Relaxed structures from a DFT study of these cases:
- Ru (P63/mmc)
- pseudomorphic Ru on Rh(110)

They can include metastable forms and reference structures, such as a clean host or a free molecule. Learned potentials proposed many of the starting structures, and made any amorphous part.

Whole layers (Rh11Ru, net moment 2.4 μB), relaxed in r2SCAN+rVV10 with the first 3 atoms held:
12
Lattice="2.6787 0 0 0 3.7882 0 0 0 35.4" pbc="T T F"
Rh 0 0 2
Rh 1.339 1.894 3.339
Rh 0 0 4.679
Rh 1.339 1.894 6.029
Rh 0 0 7.352
Rh 1.339 1.894 8.68
Rh 0 0 10.036
Rh 1.339 1.894 11.382
Rh 0 0 12.697
Rh 1.339 1.894 14.048
Rh 0 0 15.484
Ru 1.339 1.894 16.59

Whole layers (Rh11Ru), relaxed in PBEsol with the first 3 atoms held:
12
Lattice="2.673 0 0 0 3.7802 0 0 0 35.3253" pbc="T T F"
Rh 0 0 1.996
Rh 1.337 1.89 3.332
Rh 0 0 4.669
Rh 1.337 1.89 6.011
Rh 0 0 7.33
Rh 1.337 1.89 8.655
Rh 0 0 10.01
Rh 1.337 1.89 11.354
Rh 0 0 12.666
Rh 1.337 1.89 14.011
Rh 0 0 15.451
Ru 1.337 1.89 16.543

Whole layers (Rh11Ru), relaxed in rev-vdW-DF2 with the first 3 atoms held:
12
Lattice="2.6953 0 0 0 3.8117 0 0 0 35.6195" pbc="T T F"
Rh 0 0 2.012
Rh 1.348 1.906 3.36
Rh 0 0 4.708
Rh 1.348 1.906 6.063
Rh 0 0 7.392
Rh 1.348 1.906 8.728
Rh 0 0 10.094
Rh 1.348 1.906 11.45
Rh 0 0 12.772
Rh 1.348 1.906 14.128
Rh 0 0 15.582
Ru 1.348 1.906 16.682

Whole layers (Rh11Ru, net moment 0.4 μB), relaxed in RPBE with the first 3 atoms held:
12
Lattice="2.725 0 0 0 3.8538 0 0 0 36.0131" pbc="T T F"
Rh 0 0 2.035
Rh 1.363 1.927 3.397
Rh 0 0 4.76
Rh 1.363 1.927 6.131
Rh 0 0 7.474
Rh 1.363 1.927 8.822
Rh 0 0 10.206
Rh 1.363 1.927 11.577
Rh 0 0 12.91
Rh 1.363 1.927 14.285
Rh 0 0 15.764
Ru 1.363 1.927 16.858

Whole layers (Rh11Ru2), relaxed in PBEsol with the first 3 atoms held:
13
Lattice="2.673 0 0 0 3.7802 0 0 0 35.3253" pbc="T T F"
Rh 0 0 1.996
Rh 1.337 1.89 3.332
Rh 0 0 4.669
Rh 1.336 1.89 6.01
Rh 2.672 0 7.319
Rh 1.336 1.89 8.668
Rh 2.672 0 9.995
Rh 1.335 1.89 11.341
Rh 2.672 0 12.696
Rh 1.335 1.89 14.013
Rh 2.671 0 15.355
Ru 1.335 1.89 16.754
Ru 2.671 0 17.878

Whole layers (Rh11Ru2), relaxed in rev-vdW-DF2 with the first 3 atoms held:
13
Lattice="2.6953 0 0 0 3.8117 0 0 0 35.6195" pbc="T T F"
Rh 0 0 2.012
Rh 1.348 1.906 3.36
Rh 0 0 4.708
Rh 1.347 1.906 6.062
Rh 2.694 0 7.38
Rh 1.347 1.906 8.741
Rh 2.694 0 10.079
Rh 1.346 1.906 11.436
Rh 2.693 0 12.803
Rh 1.346 1.906 14.129
Rh 2.693 0 15.483
Ru 1.345 1.906 16.894
Ru 2.693 0 18.027

Whole layers (Rh11Ru2), relaxed in RPBE with the first 3 atoms held:
13
Lattice="2.725 0 0 0 3.8538 0 0 0 36.0131" pbc="T T F"
Rh 0 0 2.035
Rh 1.363 1.927 3.397
Rh 0 0 4.76
Rh 1.362 1.927 6.13
Rh 0 0 7.462
Rh 1.362 1.927 8.837
Rh 0 0 10.19
Rh 1.362 1.927 11.563
Rh 0 0 12.946
Rh 1.362 1.927 14.285
Rh 2.725 0 15.656
Ru 1.362 1.927 17.086
Ru 2.724 0 18.215

Whole layers (Rh11Ru2, net moment 1.3 μB), relaxed in r2SCAN+rVV10 with the first 3 atoms held:
13
Lattice="2.6787 0 0 0 3.7882 0 0 0 35.4" pbc="T T F"
Rh 0 0 2
Rh 1.339 1.894 3.339
Rh 0 0 4.679
Rh 1.34 1.894 6.026
Rh 0.001 0 7.337
Rh 1.341 1.894 8.691
Rh 0.002 0 10.02
Rh 1.342 1.894 11.369
Rh 0.003 0 12.727
Rh 1.343 1.894 14.045
Rh 0.004 0 15.392
Ru 1.343 1.894 16.799
Ru 0.004 0 17.922

Whole layers (Rh11Ru2, net moment 1.3 μB), relaxed in r2SCAN+rVV10 with the first 3 atoms held:
13
Lattice="2.6787 0 0 0 3.7882 0 0 0 35.4" pbc="T T F"
Rh 0 0 2
Rh 1.339 1.894 3.339
Rh 0 0 4.679
Rh 1.339 1.894 6.032
Rh 0 0 7.34
Rh 1.339 1.894 8.69
Rh 0 0 10.032
Rh 1.339 1.894 11.358
Rh 0 0 12.711
Rh 1.339 1.894 14.039
Rh 0 0 15.392
Ru 1.339 1.894 16.742
Ru 1.339 0 18.073

Whole layers (Rh11Ru2, net moment 0.7 μB), relaxed in r2SCAN+rVV10 with the first 3 atoms held:
13
Lattice="2.6787 0 0 0 3.7882 0 0 0 35.4" pbc="T T F"
Rh 0 0 2
Rh 1.339 1.894 3.339
Rh 0 0 4.679
Rh 1.339 1.894 6.032
Rh 0 0 7.339
Rh 1.339 1.894 8.696
Rh 0 0 10.03
Rh 1.339 1.894 11.357
Rh 0 0 12.706
Rh 1.339 1.894 14.059
Rh 0 0 15.317
Ru 0 1.894 16.978
Ru 1.339 0 17.954

Whole layers (Rh11Ru2, net moment 1.4 μB), relaxed in r2SCAN+rVV10 with the first 3 atoms held:
13
Lattice="2.6787 0 0 0 3.7882 0 0 0 35.4" pbc="T T F"
Rh 0 0 2
Rh 1.339 1.894 3.339
Rh 0 0 4.679
Rh 1.339 1.894 6.034
Rh 0 0 7.34
Rh 1.339 1.894 8.698
Rh 0 0 10.033
Rh 1.339 1.894 11.356
Rh 0 0 12.702
Rh 1.339 1.894 14.062
Rh 0 0 15.306
Ru 0 1.894 17.06
Ru 0 0 18.337

Whole layers (Rh11Ru3), relaxed in PBEsol with the first 3 atoms held:
14
Lattice="2.673 0 0 0 3.7802 0 0 0 35.3253" pbc="T T F"
Rh 0 0 1.996
Rh 1.337 1.89 3.332
Rh 0 0 4.669
Rh 1.34 1.89 6.016
Rh 0.006 0 7.318
Rh 1.345 1.89 8.664
Rh 0.011 0 10.005
Rh 1.349 1.89 11.326
Rh 0.014 0 12.688
Rh 1.352 1.89 14.026
Rh 0.016 0 15.37
Ru 1.352 1.89 16.697
Ru 0.016 0 18.057
Ru 1.352 1.89 19.201

Whole layers (Rh11Ru3), relaxed in rev-vdW-DF2 with the first 3 atoms held:
14
Lattice="2.6953 0 0 0 3.8117 0 0 0 35.6195" pbc="T T F"
Rh 0 0 2.012
Rh 1.348 1.906 3.36
Rh 0 0 4.708
Rh 1.348 1.906 6.068
Rh 0 0 7.379
Rh 1.347 1.906 8.736
Rh 2.695 0 10.089
Rh 1.347 1.906 11.42
Rh 2.695 0 12.794
Rh 1.347 1.906 14.145
Rh 2.694 0 15.499
Ru 1.347 1.906 16.835
Ru 2.695 0 18.203
Ru 1.347 1.906 19.358

Whole layers (Rh11Ru3), relaxed in RPBE with the first 3 atoms held:
14
Lattice="2.725 0 0 0 3.8538 0 0 0 36.0131" pbc="T T F"
Rh 0 0 2.035
Rh 1.363 1.927 3.397
Rh 0 0 4.76
Rh 1.361 1.927 6.137
Rh 2.723 0 7.46
Rh 1.36 1.927 8.832
Rh 2.721 0 10.201
Rh 1.357 1.927 11.546
Rh 2.719 0 12.937
Rh 1.355 1.927 14.302
Rh 2.716 0 15.671
Ru 1.353 1.927 17.02
Ru 2.714 0 18.403
Ru 1.351 1.927 19.555

Whole layers (Rh11Ru3, net moment 1.4 μB), relaxed in r2SCAN+rVV10 with the first 3 atoms held:
14
Lattice="2.6787 0 0 0 3.7882 0 0 0 35.4" pbc="T T F"
Rh 0 0 2
Rh 1.339 1.894 3.339
Rh 0 0 4.679
Rh 1.339 1.894 6.032
Rh 0 0 7.345
Rh 1.339 1.894 8.681
Rh 0 0 10.04
Rh 1.339 1.894 11.362
Rh 0 0 12.704
Rh 1.339 1.894 14.048
Rh 0 0 15.44
Ru 1.339 1.894 16.627
Ru 1.339 0 18.368
Ru 1.339 1.894 19.643

Whole layers (Rh11Ru3, net moment 1.3 μB), relaxed in r2SCAN+rVV10 with the first 3 atoms held:
14
Lattice="2.6787 0 0 0 3.7882 0 0 0 35.4" pbc="T T F"
Rh 0 0 2
Rh 1.339 1.894 3.339
Rh 0 0 4.679
Rh 1.339 1.894 6.033
Rh 0 0 7.336
Rh 1.34 1.894 8.685
Rh 0 0 10.031
Rh 1.34 1.894 11.351
Rh 0 0 12.717
Rh 1.34 1.894 14.06
Rh 0.001 0 15.405
Ru 1.34 1.894 16.734
Ru 0 0 18.104
Ru 1.34 1.894 19.242

Whole layers (Rh11Ru3, net moment 3.5 μB), relaxed in r2SCAN+rVV10 with the first 3 atoms held:
14
Lattice="2.6787 0 0 0 3.7882 0 0 0 35.4" pbc="T T F"
Rh 0 0 2
Rh 1.339 1.894 3.339
Rh 0 0 4.679
Rh 1.339 1.894 6.033
Rh 0 0 7.341
Rh 1.339 1.894 8.695
Rh 0 0 10.031
Rh 1.339 1.894 11.363
Rh 0 0 12.699
Rh 1.339 1.894 14.08
Rh 0 0 15.308
Ru 0 1.894 16.931
Ru 1.339 0 17.941
Ru 1.339 1.894 19.422

Whole layers (Rh11Ru3, net moment 3.1 μB), relaxed in r2SCAN+rVV10 with the first 3 atoms held:
14
Lattice="2.6787 0 0 0 3.7882 0 0 0 35.4" pbc="T T F"
Rh 0 0 2
Rh 1.339 1.894 3.339
Rh 0 0 4.679
Rh 1.339 1.894 6.033
Rh 0 0 7.339
Rh 1.339 1.894 8.695
Rh 0 0 10.029
Rh 1.339 1.894 11.361
Rh 0 0 12.701
Rh 1.339 1.894 14.076
Rh 0 0 15.311
Ru 0 1.894 16.876
Ru 0 0 18.508
Ru 1.339 1.894 19.427

Whole layers (Rh11Ru3, net moment 0.7 μB), relaxed in r2SCAN+rVV10 with the first 3 atoms held:
14
Lattice="2.6787 0 0 0 3.7882 0 0 0 35.4" pbc="T T F"
Rh 0 0 2
Rh 1.339 1.894 3.339
Rh 0 0 4.679
Rh 1.339 1.894 6.033
Rh 0 0 7.342
Rh 1.339 1.894 8.694
Rh 0 0 10.027
Rh 1.339 1.894 11.361
Rh 0 0 12.692
Rh 1.339 1.894 14.067
Rh 0 0 15.335
Ru 0 1.894 16.884
Ru 0 0 18.668
Ru 0 1.894 19.931

Whole layers (Rh11Ru, net moment 1.5 μB), relaxed in r2SCAN+rVV10 with the first 3 atoms held:
12
Lattice="2.6787 0 0 0 3.7882 0 0 0 35.4" pbc="T T F"
Rh 0 0 2
Rh 1.339 1.894 3.339
Rh 0 0 4.679
Rh 1.339 1.894 6.033
Rh 0 0 7.348
Rh 1.339 1.894 8.686
Rh 0 0 10.046
Rh 1.339 1.894 11.384
Rh 0 0 12.699
Rh 1.339 1.894 14.075
Ru 0 0 15.379
Rh 1.339 1.894 16.613

Whole layers (Rh11Ru), relaxed in PBEsol with the first 3 atoms held:
12
Lattice="2.673 0 0 0 3.7802 0 0 0 35.3253" pbc="T T F"
Rh 0 0 1.996
Rh 1.337 1.89 3.332
Rh 0 0 4.669
Rh 1.337 1.89 6.014
Rh 0 0 7.326
Rh 1.337 1.89 8.663
Rh 0 0 10.016
Rh 1.337 1.89 11.355
Rh 0 0 12.671
Rh 1.337 1.89 14.033
Ru 0 0 15.346
Rh 1.337 1.89 16.568

Whole layers (Rh11Ru), relaxed in rev-vdW-DF2 with the first 3 atoms held:
12
Lattice="2.6953 0 0 0 3.8117 0 0 0 35.6195" pbc="T T F"
Rh 0 0 2.012
Rh 1.348 1.906 3.36
Rh 0 0 4.708
Rh 1.348 1.906 6.066
Rh 0 0 7.388
Rh 1.348 1.906 8.736
Rh 0 0 10.101
Rh 1.348 1.906 11.449
Rh 0 0 12.776
Rh 1.348 1.906 14.152
Ru 0 0 15.469
Rh 1.348 1.906 16.71

Whole layers (Rh11Ru), relaxed in RPBE with the first 3 atoms held:
12
Lattice="2.725 0 0 0 3.8538 0 0 0 36.0131" pbc="T T F"
Rh 0 0 2.035
Rh 1.363 1.927 3.397
Rh 0 0 4.76
Rh 1.363 1.927 6.136
Rh 0 0 7.47
Rh 1.363 1.927 8.832
Rh 0 0 10.216
Rh 1.363 1.927 11.577
Rh 0 0 12.917
Rh 1.363 1.927 14.314
Ru 0 0 15.637
Rh 1.363 1.927 16.89
